Relaxed structures from a DFT study of an adatom of Au on the Se face on free-standing monolayer MoSSe (Janus 2H)

They can include metastable forms and reference structures, such as a clean host or a free molecule. Learned potentials proposed many of the starting structures, and made any amorphous part.

A slab (AuMo36S36Se36, net moment 1 μB), relaxed in HSE06:
109
Lattice="19.289 0 0 -9.6445 16.7047 0 0 0 19" pbc="T T F"
Au 9.308 15.041 6.762
Se 0.002 1.862 9.026
Se 3.219 1.858 9.035
Se 6.432 1.857 9.039
Se 9.644 1.857 9.039
Se 12.857 1.858 9.039
Se 16.069 1.861 9.034
Se -1.608 4.641 9.035
Se 1.609 4.642 9.035
Se 4.824 4.641 9.038
Se 8.038 4.64 9.04
Se 11.251 4.64 9.04
Se 14.465 4.642 9.038
Se -3.215 7.424 9.037
Se 0 7.425 9.035
Se 3.216 7.424 9.036
Se 6.431 7.423 9.038
Se 9.645 7.422 9.04
Se 12.859 7.423 9.038
Se -4.821 10.207 9.035
Se -1.607 10.208 9.035
Se 1.608 10.208 9.034
Se 4.822 10.206 9.034
Se 8.038 10.204 9.035
Se 11.253 10.204 9.036
Se -6.424 12.989 9.027
Se -3.213 12.993 9.034
Se 0 12.993 9.035
Se 3.214 12.993 9.034
Se 6.426 12.989 9.025
Se 9.646 12.985 9.023
Se -8.03 15.78 9.023
Se -4.818 15.779 9.035
Se -1.606 15.778 9.037
Se 1.606 15.778 9.037
Se 4.816 15.779 9.034
Se 8.042 15.774 9.025
Mo 0.004 0 10.703
Mo 3.221 0.002 10.721
Mo 6.431 0 10.72
Mo 9.644 0 10.721
Mo 12.857 0 10.719
Mo 16.066 0.005 10.721
Mo -1.607 2.782 10.714
Mo 1.608 2.783 10.715
Mo 4.823 2.785 10.72
Mo 8.037 2.784 10.722
Mo 11.251 2.785 10.722
Mo 14.466 2.787 10.72
Mo -3.215 5.568 10.719
Mo 0.001 5.568 10.717
Mo 3.216 5.568 10.719
Mo 6.43 5.568 10.721
Mo 9.645 5.568 10.723
Mo 12.859 5.569 10.722
Mo -4.822 8.352 10.719
Mo -1.607 8.352 10.718
Mo 1.608 8.353 10.718
Mo 4.823 8.352 10.718
Mo 8.037 8.351 10.721
Mo 11.253 8.351 10.721
Mo -6.43 11.137 10.715
Mo -3.214 11.136 10.717
Mo 0.001 11.137 10.717
Mo 3.216 11.137 10.716
Mo 6.431 11.137 10.714
Mo 9.646 11.131 10.721
Mo -8.037 13.921 10.702
Mo -4.822 13.921 10.715
Mo -1.607 13.921 10.718
Mo 1.608 13.921 10.718
Mo 4.824 13.922 10.713
Mo 8.04 13.918 10.702
S 0.001 1.851 12.226
S 3.214 1.857 12.235
S 6.429 1.856 12.237
S 9.644 1.855 12.238
S 12.859 1.856 12.236
S 16.074 1.857 12.235
S -1.606 4.638 12.232
S 1.607 4.638 12.232
S 4.822 4.641 12.236
S 8.037 4.64 12.238
S 11.252 4.641 12.238
S 14.468 4.641 12.237
S -3.213 7.425 12.235
S 0.001 7.424 12.233
S 3.215 7.425 12.234
S 6.429 7.425 12.236
S 9.645 7.425 12.237
S 12.861 7.425 12.237
S -4.822 10.21 12.233
S -1.607 10.209 12.233
S 1.609 10.209 12.233
S 4.824 10.21 12.232
S 8.036 10.209 12.235
S 11.254 10.209 12.235
S -6.434 12.995 12.226
S -3.216 12.993 12.232
S 0.001 12.992 12.233
S 3.218 12.993 12.231
S 6.435 12.995 12.225
S 9.646 12.995 12.224
S -8.038 15.775 12.224
S -4.821 15.775 12.235
S -1.607 15.775 12.236
S 1.607 15.775 12.236
S 4.821 15.776 12.234
S 8.039 15.776 12.219

A slab (AuMo36S36Se36, charge -1), relaxed in r2SCAN+rVV10:
109
Lattice="19.4219 0 0 -9.7109 16.8198 0 0 0 19" pbc="T T F"
Au 9.704 14.947 6.791
Se 9.711 13.074 8.926
Se -8.084 15.89 8.929
Se 8.086 15.889 8.926
Se 0 1.876 8.957
Se 3.243 1.862 8.988
Se 6.475 1.869 8.998
Se 9.712 1.87 8.998
Se 12.948 1.869 8.998
Se 16.18 1.862 8.989
Se -1.62 4.671 8.983
Se 1.621 4.671 8.982
Se 4.858 4.67 8.991
Se 8.094 4.671 8.997
Se 11.329 4.671 8.998
Se 14.565 4.67 8.992
Se -3.238 7.474 8.986
Se 0 7.476 8.981
Se 3.239 7.474 8.986
Se 6.477 7.475 8.992
Se 9.711 7.475 8.998
Se 12.946 7.475 8.992
Se -4.857 10.277 8.983
Se -1.618 10.278 8.981
Se 1.619 10.279 8.981
Se 4.858 10.278 8.983
Se 8.102 10.278 8.988
Se 11.321 10.278 8.988
Se -6.467 13.078 8.957
Se -3.236 13.084 8.982
Se 0.001 13.084 8.986
Se 3.238 13.084 8.983
Se 6.468 13.078 8.957
Se -4.858 15.893 8.988
Se -1.619 15.888 8.992
Se 1.62 15.888 8.992
Se 4.859 15.893 8.989
Mo 8.104 14.023 10.627
Mo 11.319 14.022 10.627
Mo 9.711 16.808 10.627
Mo 3.24 0.001 10.696
Mo 16.183 0.001 10.697
Mo -1.618 2.799 10.667
Mo 1.619 2.799 10.667
Mo 4.854 2.805 10.684
Mo 8.093 2.803 10.688
Mo 11.33 2.803 10.688
Mo 14.569 2.805 10.685
Mo -3.235 5.607 10.677
Mo 0 5.607 10.671
Mo 3.236 5.607 10.677
Mo 6.472 5.608 10.684
Mo 9.711 5.607 10.688
Mo 12.95 5.608 10.685
Mo -4.854 8.411 10.677
Mo -1.617 8.41 10.673
Mo 1.618 8.41 10.672
Mo 4.855 8.411 10.677
Mo 8.091 8.41 10.685
Mo 11.332 8.41 10.685
Mo -6.477 11.215 10.667
Mo -3.236 11.213 10.671
Mo 0 11.212 10.673
Mo 3.237 11.213 10.671
Mo 6.478 11.215 10.667
Mo 9.711 11.211 10.697
Mo -4.858 14.018 10.667
Mo -1.619 14.015 10.677
Mo 1.619 14.015 10.677
Mo 4.859 14.019 10.667
Mo -3.236 16.817 10.684
Mo 0 16.817 10.684
Mo 3.237 16.817 10.685
S 0.001 1.849 12.173
S 3.229 1.872 12.204
S 6.471 1.867 12.207
S 9.711 1.866 12.209
S 12.952 1.867 12.208
S 16.194 1.872 12.205
S -1.613 4.667 12.193
S 1.614 4.667 12.193
S 4.851 4.675 12.205
S 8.09 4.673 12.209
S 11.332 4.674 12.209
S 14.572 4.675 12.205
S -3.233 7.477 12.198
S 0 7.475 12.195
S 3.234 7.477 12.198
S 6.469 7.478 12.205
S 9.711 7.479 12.208
S 12.953 7.478 12.205
S -4.857 10.285 12.193
S -1.618 10.279 12.195
S 1.619 10.279 12.195
S 4.858 10.285 12.193
S 8.086 10.284 12.205
S 11.337 10.284 12.205
S -6.491 13.092 12.173
S -3.243 13.08 12.193
S 0 13.078 12.198
S 3.244 13.08 12.194
S 6.492 13.092 12.173
S 9.711 13.101 12.174
S -8.109 15.876 12.173
S -4.856 15.877 12.204
S -1.618 15.879 12.205
S 1.619 15.879 12.205
S 4.857 15.876 12.205
S 8.11 15.875 12.174

A slab (AuMo36S36Se36, charge -1), relaxed in r2SCAN+rVV10:
109
Lattice="19.4219 0 0 -9.7109 16.8198 0 0 0 19" pbc="T T F"
Au 9.695 16.792 6.776
Se 0.001 1.867 8.957
Se 3.24 1.87 9
Se 6.473 1.869 9.011
Se 9.712 1.868 9.012
Se 12.952 1.869 9.011
Se 16.184 1.87 8.999
Se -1.615 4.671 9.005
Se 1.617 4.671 9.006
Se 4.855 4.67 9.011
Se 8.093 4.671 9.013
Se 11.331 4.672 9.013
Se 14.568 4.67 9.011
Se -3.236 7.475 9.01
Se 0.001 7.475 9.01
Se 3.236 7.475 9.011
Se 6.474 7.475 9.012
Se 9.711 7.476 9.012
Se 12.948 7.476 9.011
Se -4.855 10.28 9.01
Se -1.618 10.279 9.01
Se 1.619 10.279 9.011
Se 4.856 10.28 9.011
Se 8.093 10.28 9.011
Se 11.328 10.281 9.01
Se -6.473 13.085 9.004
Se -3.236 13.083 9.009
Se 0.001 13.082 9.011
Se 3.238 13.082 9.01
Se 6.473 13.085 9.006
Se 9.711 13.08 8.998
Se -8.093 15.886 8.957
Se -4.857 15.884 9.006
Se -1.618 15.885 9.011
Se 1.621 15.885 9.012
Se 4.859 15.883 9.006
Se 8.094 15.886 8.956
Mo 0 -0.001 10.66
Mo 3.232 -0.002 10.695
Mo 6.474 -0.001 10.7
Mo 12.95 0 10.7
Mo -1.613 2.799 10.694
Mo 1.616 2.799 10.695
Mo 4.857 2.803 10.702
Mo 8.093 2.802 10.702
Mo 11.331 2.802 10.702
Mo 14.567 2.804 10.703
Mo -3.235 5.606 10.699
Mo 0.001 5.607 10.697
Mo 3.237 5.605 10.7
Mo 6.473 5.607 10.702
Mo 9.712 5.606 10.702
Mo 12.95 5.607 10.702
Mo -4.854 8.411 10.7
Mo -1.617 8.411 10.7
Mo 1.618 8.41 10.701
Mo 4.854 8.41 10.701
Mo 8.092 8.411 10.701
Mo 11.331 8.411 10.701
Mo -6.474 11.215 10.698
Mo -3.236 11.214 10.7
Mo 0.001 11.213 10.701
Mo 3.236 11.214 10.702
Mo 6.474 11.214 10.7
Mo 9.711 11.212 10.702
Mo -8.093 14.022 10.694
Mo -4.855 14.016 10.697
Mo -1.618 14.016 10.7
Mo 1.619 14.015 10.701
Mo 4.856 14.016 10.699
Mo 8.094 14.023 10.695
Mo 0.001 16.818 10.702
Mo 6.48 16.818 10.696
S 0.001 1.855 12.206
S 3.233 1.866 12.216
S 6.473 1.866 12.224
S 9.712 1.867 12.224
S 12.951 1.867 12.224
S 16.192 1.866 12.215
S -1.615 4.666 12.219
S 1.616 4.666 12.219
S 4.854 4.671 12.224
S 8.092 4.671 12.224
S 11.331 4.672 12.224
S 14.57 4.672 12.224
S -3.235 7.475 12.222
S 0 7.474 12.222
S 3.236 7.474 12.223
S 6.473 7.476 12.224
S 9.712 7.477 12.224
S 12.95 7.477 12.223
S -4.855 10.281 12.222
S -1.618 10.279 12.223
S 1.618 10.279 12.224
S 4.856 10.28 12.223
S 8.092 10.281 12.224
S 11.33 10.282 12.223
S -6.478 13.087 12.218
S -3.238 13.083 12.222
S 0.001 13.082 12.224
S 3.239 13.083 12.224
S 6.479 13.087 12.219
S 9.712 13.088 12.214
S -8.104 15.892 12.206
S -4.861 15.886 12.219
S -1.619 15.884 12.223
S 1.621 15.884 12.223
S 4.863 15.886 12.22
S 8.104 15.892 12.207

A slab (AuMo36S36Se36, charge -1), relaxed in HSE06:
109
Lattice="19.289 0 0 -9.6445 16.7047 0 0 0 19" pbc="T T F"
Au 9.641 14.842 6.738
Se 0 1.867 9.024
Se -6.42 12.987 9.024
Se 6.42 12.987 9.024
Se 9.645 12.988 8.988
Se -8.033 15.779 8.99
Se 8.033 15.779 8.989
Se 3.22 1.85 9.053
Se 16.069 1.849 9.054
Se 6.431 1.856 9.065
Se 9.645 1.858 9.066
Se 12.859 1.857 9.065
Se -1.609 4.64 9.05
Se 1.61 4.64 9.05
Se 4.824 4.638 9.06
Se 8.039 4.64 9.066
Se 11.251 4.64 9.066
Se 14.465 4.638 9.06
Se -3.216 7.423 9.055
Se 0 7.425 9.05
Se 3.217 7.423 9.054
Se 6.433 7.424 9.06
Se 9.645 7.424 9.066
Se 12.857 7.424 9.06
Se -4.823 10.207 9.051
Se -1.607 10.208 9.05
Se 1.607 10.208 9.05
Se 4.824 10.207 9.05
Se 8.046 10.207 9.054
Se 11.244 10.207 9.054
Se -3.214 12.994 9.05
Se 0 12.994 9.054
Se 3.214 12.995 9.05
Se -4.825 15.785 9.053
Se -1.608 15.779 9.06
Se 1.608 15.779 9.06
Se 4.826 15.784 9.053
Mo 3.214 0 10.75
Mo 1.609 2.781 10.726
Mo 4.821 2.785 10.743
Mo 8.037 2.784 10.748
Mo 11.252 2.784 10.748
Mo 14.469 2.785 10.743
Mo 17.681 2.78 10.726
Mo -3.213 5.568 10.737
Mo 0 5.569 10.731
Mo 3.214 5.568 10.737
Mo 6.428 5.569 10.744
Mo 9.645 5.569 10.748
Mo 12.861 5.569 10.744
Mo -4.821 8.354 10.737
Mo -1.607 8.353 10.734
Mo 1.607 8.353 10.733
Mo 4.821 8.353 10.737
Mo 8.036 8.353 10.743
Mo 11.254 8.353 10.743
Mo -3.214 11.136 10.731
Mo 0 11.136 10.733
Mo 3.215 11.136 10.731
Mo 6.433 11.137 10.726
Mo 12.856 11.138 10.726
Mo -4.825 13.923 10.726
Mo -1.608 13.919 10.737
Mo 1.608 13.919 10.737
Mo 4.825 13.923 10.726
Mo 8.048 13.926 10.682
Mo 11.241 13.926 10.682
Mo -3.215 16.703 10.743
Mo 0 16.703 10.744
Mo 3.215 16.703 10.743
Mo 9.644 16.693 10.682
Mo 16.075 -0.001 10.75
Mo 9.644 11.138 10.751
S 0 1.834 12.223
S -1.603 4.634 12.246
S 1.603 4.634 12.246
S 0 7.423 12.248
S -4.825 10.215 12.246
S -1.608 10.209 12.248
S 1.608 10.209 12.248
S 4.826 10.215 12.246
S -6.448 13.004 12.223
S -3.222 12.992 12.246
S 3.223 12.992 12.246
S 6.449 13.003 12.223
S 9.644 13.014 12.222
S -8.056 15.766 12.221
S 8.056 15.765 12.222
S 3.206 1.857 12.254
S 6.426 1.854 12.26
S 9.645 1.853 12.262
S 12.863 1.854 12.26
S 16.083 1.857 12.254
S 4.817 4.642 12.257
S 8.035 4.642 12.262
S 11.255 4.642 12.262
S 14.472 4.642 12.257
S -3.212 7.426 12.252
S 3.212 7.426 12.251
S 6.426 7.428 12.258
S 9.645 7.429 12.26
S 12.864 7.428 12.258
S 8.032 10.216 12.254
S 11.257 10.216 12.254
S 0 12.989 12.251
S -4.826 15.769 12.254
S -1.608 15.771 12.257
S 1.609 15.771 12.257
S 4.826 15.769 12.254

A slab (AuMo36S36Se36, charge -1), relaxed in HSE06:
109
Lattice="19.289 0 0 -9.6445 16.7047 0 0 0 19" pbc="T T F"
Au 9.637 16.684 6.716
Se 0 1.852 9.026
Se -8.04 15.779 9.025
Se 8.04 15.778 9.026
Se 3.22 1.859 9.07
Se 6.429 1.857 9.085
Se 9.646 1.856 9.087
Se 12.862 1.856 9.086
Se 16.07 1.858 9.071
Se -1.605 4.639 9.079
Se 1.606 4.638 9.079
Se 4.823 4.639 9.085
Se 8.038 4.64 9.088
Se 11.253 4.64 9.089
Se 14.467 4.639 9.085
Se -3.214 7.423 9.085
Se 0 7.424 9.083
Se 3.214 7.423 9.085
Se 6.43 7.424 9.087
Se 9.644 7.425 9.088
Se 12.859 7.425 9.087
Se -4.823 10.21 9.085
Se -1.607 10.209 9.085
Se 1.607 10.208 9.085
Se 4.823 10.209 9.086
Se 8.037 10.209 9.085
Se 11.25 10.21 9.085
Se -6.43 12.995 9.078
Se -3.214 12.993 9.083
Se 0.001 12.993 9.085
Se 3.215 12.992 9.084
Se 6.429 12.995 9.08
Se 9.644 12.987 9.07
Se -4.824 15.775 9.078
Se -1.608 15.777 9.085
Se 1.61 15.777 9.086
Se 4.825 15.775 9.08
Mo 0 -0.001 10.719
Mo 3.208 0 10.757
Mo 6.429 -0.001 10.765
Mo 9.645 -0.001 10.768
Mo 12.862 0 10.766
Mo 16.081 0 10.759
Mo -1.604 2.778 10.757
Mo 1.605 2.778 10.757
Mo 4.824 2.785 10.767
Mo 8.038 2.783 10.769
Mo 11.253 2.783 10.769
Mo 14.467 2.785 10.768
Mo -3.213 5.567 10.765
Mo 0 5.568 10.762
Mo 3.214 5.567 10.765
Mo 6.429 5.568 10.769
Mo 9.645 5.568 10.77
Mo 12.861 5.569 10.769
Mo -4.821 8.353 10.767
Mo -1.607 8.353 10.766
Mo 1.607 8.352 10.767
Mo 4.821 8.352 10.768
Mo 8.036 8.353 10.769
Mo 11.253 8.354 10.768
Mo -6.431 11.138 10.765
Mo -3.214 11.137 10.766
Mo 0 11.137 10.767
Mo 3.214 11.137 10.767
Mo 6.43 11.138 10.766
Mo 9.644 11.135 10.767
Mo -8.04 13.926 10.756
Mo -4.823 13.921 10.761
Mo -1.607 13.92 10.766
Mo 1.608 13.92 10.767
Mo 4.823 13.921 10.764
Mo 8.04 13.926 10.758
S 0.001 1.84 12.26
S 3.209 1.852 12.271
S 6.428 1.853 12.282
S 9.645 1.854 12.284
S 12.863 1.854 12.283
S 16.082 1.853 12.272
S -1.604 4.631 12.276
S 1.605 4.631 12.275
S 4.82 4.639 12.282
S 8.037 4.639 12.284
S 11.254 4.64 12.284
S 14.471 4.64 12.283
S -3.213 7.423 12.281
S 0 7.422 12.28
S 3.213 7.422 12.282
S 6.428 7.425 12.284
S 9.645 7.426 12.284
S 12.861 7.426 12.283
S -4.823 10.211 12.281
S -1.608 10.209 12.282
S 1.607 10.208 12.282
S 4.822 10.21 12.282
S 8.036 10.211 12.283
S 11.252 10.212 12.282
S -6.436 13 12.275
S -3.217 12.994 12.28
S 0 12.992 12.282
S 3.217 12.994 12.282
S 6.436 12.999 12.277
S 9.644 13.001 12.271
S -8.05 15.784 12.26
S -4.831 15.779 12.275
S -1.609 15.776 12.281
S 1.61 15.776 12.282
S 4.832 15.779 12.277
S 8.051 15.784 12.261

A slab (AuMo36S36Se36, charge +1), relaxed in HSE06:
109
Lattice="19.289 0 0 -9.6445 16.7047 0 0 0 19" pbc="T T F"
Au 9.587 14.857 6.909
Se 0.001 1.867 8.883
Se 3.225 1.872 8.883
Se 6.436 1.86 8.887
Se 9.644 1.857 8.889
Se 12.852 1.86 8.886
Se 16.064 1.874 8.882
Se -1.609 4.646 8.888
Se 1.609 4.646 8.888
Se 4.825 4.645 8.888
Se 8.038 4.64 8.889
Se 11.251 4.64 8.889
Se 14.463 4.646 8.887
Se -3.214 7.425 8.89
Se 0 7.426 8.892
Se 3.213 7.425 8.891
Se 6.426 7.419 8.888
Se 9.644 7.417 8.887
Se 12.862 7.419 8.888
Se -4.818 10.205 8.888
Se -1.606 10.208 8.892
Se 1.606 10.208 8.892
Se 4.818 10.204 8.888
Se 8.028 10.191 8.883
Se 11.261 10.191 8.883
Se -6.42 12.987 8.882
Se -3.209 12.991 8.888
Se 0 12.991 8.89
Se 3.209 12.991 8.888
Se 6.42 12.987 8.883
Se 9.645 12.992 8.897
Se -8.035 15.777 8.895
Se -4.803 15.777 8.883
Se -1.602 15.777 8.888
Se 1.601 15.776 8.887
Se 4.802 15.777 8.882
Se 8.038 15.776 8.899
Mo 0.002 0.007 10.565
Mo 3.234 0.011 10.561
Mo 6.435 0.002 10.57
Mo 9.644 0.002 10.573
Mo 12.853 0.002 10.569
Mo 16.053 0.012 10.559
Mo -1.608 2.782 10.566
Mo 1.608 2.783 10.567
Mo 4.827 2.788 10.57
Mo 8.038 2.785 10.573
Mo 11.25 2.785 10.573
Mo 14.462 2.789 10.569
Mo 0 5.568 10.573
Mo 3.217 5.568 10.573
Mo 6.431 5.567 10.573
Mo 9.644 5.566 10.573
Mo 12.858 5.568 10.573
Mo 16.072 5.568 10.572
Mo 8.035 8.346 10.57
Mo 11.253 8.346 10.569
Mo -1.608 8.352 10.575
Mo 1.608 8.352 10.575
Mo 4.823 8.351 10.573
Mo 14.465 8.351 10.572
Mo -6.431 11.136 10.566
Mo -3.215 11.137 10.573
Mo 0 11.137 10.575
Mo 3.215 11.137 10.573
Mo 6.431 11.136 10.567
Mo 9.645 11.114 10.56
Mo -8.031 13.918 10.565
Mo -4.823 13.922 10.566
Mo -1.607 13.922 10.573
Mo 1.606 13.923 10.572
Mo 4.823 13.922 10.566
Mo 8.031 13.916 10.566
S 0 1.858 12.084
S 3.222 1.856 12.084
S 6.432 1.857 12.088
S 9.644 1.857 12.09
S 12.857 1.857 12.087
S 16.066 1.856 12.083
S -1.609 4.637 12.086
S 1.609 4.637 12.087
S 4.824 4.64 12.089
S 8.038 4.64 12.09
S 11.251 4.64 12.09
S 14.464 4.641 12.089
S -3.217 7.423 12.09
S 0 7.423 12.091
S 3.216 7.423 12.09
S 6.43 7.422 12.089
S 9.644 7.422 12.088
S 12.858 7.422 12.089
S -4.826 10.209 12.087
S -1.609 10.209 12.091
S 1.608 10.209 12.091
S 4.826 10.209 12.087
S 8.041 10.202 12.084
S 11.248 10.202 12.084
S -6.429 12.992 12.084
S -3.217 12.995 12.087
S 0 12.994 12.09
S 3.217 12.996 12.087
S 6.428 12.992 12.084
S 9.645 12.98 12.073
S -8.026 15.782 12.074
S -4.819 15.783 12.084
S -1.606 15.778 12.089
S 1.606 15.779 12.089
S 4.819 15.784 12.083
S 8.026 15.783 12.072

A slab (AuMo36S36Se36, net moment 1 μB), relaxed in HSE06:
109
Lattice="19.289 0 0 -9.6445 16.7047 0 0 0 19" pbc="T T F"
Au 9.613 14.838 6.779
Se 0 1.862 9.008
Se 3.22 1.859 9.018
Se 6.432 1.857 9.022
Se 9.645 1.857 9.023
Se 12.858 1.857 9.023
Se 16.07 1.859 9.018
Se -1.608 4.641 9.017
Se 1.609 4.641 9.017
Se 4.824 4.641 9.02
Se 8.038 4.64 9.023
Se 11.252 4.64 9.023
Se 14.465 4.641 9.021
Se -3.215 7.424 9.019
Se 0 7.425 9.018
Se 3.216 7.424 9.019
Se 6.43 7.422 9.021
Se 9.645 7.422 9.022
Se 12.86 7.422 9.021
Se -4.821 10.206 9.017
Se -1.607 10.208 9.018
Se 1.608 10.208 9.018
Se 4.822 10.207 9.017
Se 8.037 10.203 9.018
Se 11.252 10.203 9.018
Se -6.424 12.989 9.008
Se -3.213 12.993 9.017
Se 0 12.993 9.019
Se 3.213 12.993 9.018
Se 6.425 12.989 9.008
Se 9.645 12.99 9.004
Se -8.034 15.778 9.004
Se -4.817 15.779 9.018
Se -1.606 15.777 9.021
Se 1.606 15.778 9.021
Se 4.818 15.779 9.018
Se 8.035 15.778 9.004
Mo 0.001 -0.001 10.684
Mo 3.221 0.003 10.704
Mo 6.432 0 10.703
Mo 9.645 0 10.705
Mo 12.858 0 10.704
Mo 16.068 0.004 10.704
Mo -1.607 2.783 10.697
Mo 1.608 2.783 10.697
Mo 4.823 2.785 10.703
Mo 8.038 2.784 10.706
Mo 11.252 2.784 10.706
Mo 14.466 2.786 10.704
Mo -3.215 5.568 10.702
Mo 0 5.568 10.7
Mo 3.215 5.568 10.701
Mo 6.43 5.568 10.704
Mo 9.645 5.567 10.706
Mo 12.86 5.568 10.705
Mo -4.822 8.352 10.702
Mo -1.607 8.352 10.701
Mo 1.608 8.352 10.701
Mo 4.823 8.352 10.702
Mo 8.036 8.35 10.703
Mo 11.253 8.35 10.704
Mo -6.43 11.137 10.697
Mo -3.215 11.136 10.7
Mo 0 11.136 10.701
Mo 3.215 11.136 10.7
Mo 6.431 11.137 10.697
Mo 9.645 11.128 10.704
Mo -8.038 13.921 10.684
Mo -4.823 13.921 10.697
Mo -1.607 13.921 10.702
Mo 1.608 13.921 10.702
Mo 4.824 13.921 10.697
Mo 8.038 13.921 10.684
S 0 1.85 12.208
S 3.214 1.857 12.217
S 6.429 1.855 12.22
S 9.645 1.855 12.221
S 12.86 1.856 12.22
S 16.075 1.857 12.218
S -1.606 4.638 12.215
S 1.607 4.638 12.215
S 4.822 4.641 12.219
S 8.037 4.64 12.221
S 11.253 4.64 12.221
S 14.468 4.641 12.22
S -3.214 7.424 12.217
S 0 7.423 12.216
S 3.215 7.424 12.217
S 6.429 7.424 12.219
S 9.645 7.425 12.22
S 12.861 7.425 12.22
S -4.823 10.21 12.215
S -1.607 10.208 12.216
S 1.608 10.208 12.216
S 4.824 10.21 12.215
S 8.036 10.208 12.218
S 11.254 10.208 12.218
S -6.434 12.995 12.208
S -3.217 12.993 12.215
S 0 12.992 12.217
S 3.218 12.993 12.215
S 6.435 12.995 12.208
S 9.645 12.995 12.204
S -8.039 15.775 12.204
S -4.821 15.775 12.217
S -1.607 15.775 12.219
S 1.607 15.775 12.22
S 4.822 15.775 12.218
S 8.04 15.775 12.204

A slab (AuMo36S36Se36, charge +1), relaxed in rev-vdW-DF2:
109
Lattice="19.416 0 0 -9.708 16.8147 0 0 0 19" pbc="T T F"
Au 9.703 14.943 6.884
Se 0 1.878 8.861
Se 3.246 1.882 8.868
Se 6.479 1.872 8.871
Se 9.708 1.87 8.872
Se 12.937 1.872 8.871
Se 16.169 1.882 8.868
Se -1.62 4.675 8.869
Se 1.62 4.675 8.869
Se 4.857 4.675 8.87
Se 8.091 4.67 8.872
Se 11.324 4.67 8.872
Se 14.558 4.675 8.87
Se -3.236 7.474 8.871
Se 0 7.474 8.871
Se 3.235 7.473 8.871
Se 6.47 7.468 8.87
Se 9.708 7.465 8.871
Se 12.946 7.468 8.87
Se -4.851 10.272 8.87
Se -1.617 10.275 8.872
Se 1.617 10.275 8.872
Se 4.851 10.272 8.87
Se 8.083 10.26 8.868
Se 11.332 10.26 8.868
Se -6.464 13.073 8.862
Se -3.231 13.077 8.87
Se 0 13.077 8.871
Se 3.231 13.077 8.87
Se 6.463 13.073 8.862
Se 9.708 13.073 8.88
Se -8.086 15.883 8.88
Se -4.837 15.883 8.868
Se -1.613 15.881 8.87
Se 1.612 15.881 8.87
Se 4.836 15.883 8.868
Se 8.086 15.883 8.88
Mo 0 0.004 10.568
Mo 3.258 0.013 10.576
Mo 6.478 0.002 10.579
Mo 9.708 0.002 10.58
Mo 12.938 0.002 10.578
Mo 16.157 0.013 10.576
Mo -1.617 2.799 10.572
Mo 1.617 2.799 10.572
Mo 4.859 2.807 10.578
Mo 8.092 2.804 10.581
Mo 11.324 2.804 10.581
Mo 14.557 2.807 10.578
Mo 0 5.604 10.579
Mo 3.239 5.604 10.578
Mo 6.474 5.604 10.58
Mo 9.708 5.602 10.581
Mo 12.942 5.604 10.58
Mo 16.177 5.604 10.578
Mo -1.618 8.407 10.58
Mo 1.618 8.407 10.58
Mo 4.856 8.405 10.579
Mo 8.089 8.401 10.579
Mo 11.327 8.401 10.579
Mo 14.56 8.405 10.578
Mo -6.474 11.212 10.573
Mo -3.237 11.21 10.579
Mo 0 11.21 10.58
Mo 3.236 11.21 10.579
Mo 6.474 11.212 10.573
Mo 9.708 11.184 10.576
Mo -8.087 14.01 10.568
Mo -4.857 14.013 10.573
Mo -1.617 14.015 10.579
Mo 1.617 14.015 10.578
Mo 4.857 14.013 10.573
Mo 8.086 14.01 10.568
S 0 1.867 12.107
S 3.243 1.871 12.112
S 6.475 1.87 12.114
S 9.708 1.869 12.116
S 12.941 1.87 12.114
S 16.172 1.871 12.112
S -1.619 4.667 12.109
S 1.618 4.667 12.109
S 4.856 4.672 12.114
S 8.091 4.67 12.116
S 11.325 4.67 12.116
S 14.56 4.672 12.114
S -3.237 7.472 12.113
S 0 7.472 12.114
S 3.237 7.472 12.113
S 6.472 7.471 12.114
S 9.708 7.47 12.115
S 12.944 7.471 12.114
S -4.858 10.277 12.109
S -1.619 10.276 12.114
S 1.619 10.276 12.114
S 4.857 10.277 12.11
S 8.091 10.268 12.112
S 11.325 10.268 12.112
S -6.473 13.079 12.107
S -3.239 13.08 12.11
S 0 13.079 12.113
S 3.239 13.081 12.109
S 6.473 13.079 12.108
S 9.708 13.069 12.1
S -8.083 15.885 12.1
S -4.848 15.885 12.112
S -1.616 15.881 12.114
S 1.616 15.882 12.114
S 4.848 15.886 12.112
S 8.082 15.885 12.099
